Relaxed point defects in GeMgRh2 (Fm-3m)

Each is one defect in a periodic cell, named by the atoms that it adds and removes. Nearby atoms may have rearranged, and its site needn't be the most stable one. Unless it was free, the lattice is the bulk crystal's, which may come from another functional.

One interstitial H atom (Ge4HMg4Rh8), relaxed in r2SCAN with the lattice free:
17
Lattice="0 0.106 -5.9856 6.3452 0.0001 0 0.0001 -5.9856 0.1061" pbc="T T T"
Mg 0.028 -2.946 -5.908
Ge 3.201 -2.922 -5.884
Mg 3.201 0.052 -5.937
Ge 0.028 -0.04 -5.846
Rh 1.585 -4.455 -4.371
Rh 4.817 -4.455 -4.371
Rh 1.65 -1.462 -4.424
Rh 4.752 -1.462 -4.424
Ge 0.028 -2.884 -3.002
Ge 3.201 -0.002 -2.964
Mg 3.201 -2.976 -2.91
Mg 0.028 0.022 -2.94
H 0.028 -4.508 -1.378
Rh 1.72 -4.508 -1.378
Rh 4.683 -4.508 -1.378
Rh 1.585 -1.515 -1.431
Rh 4.817 -1.515 -1.431
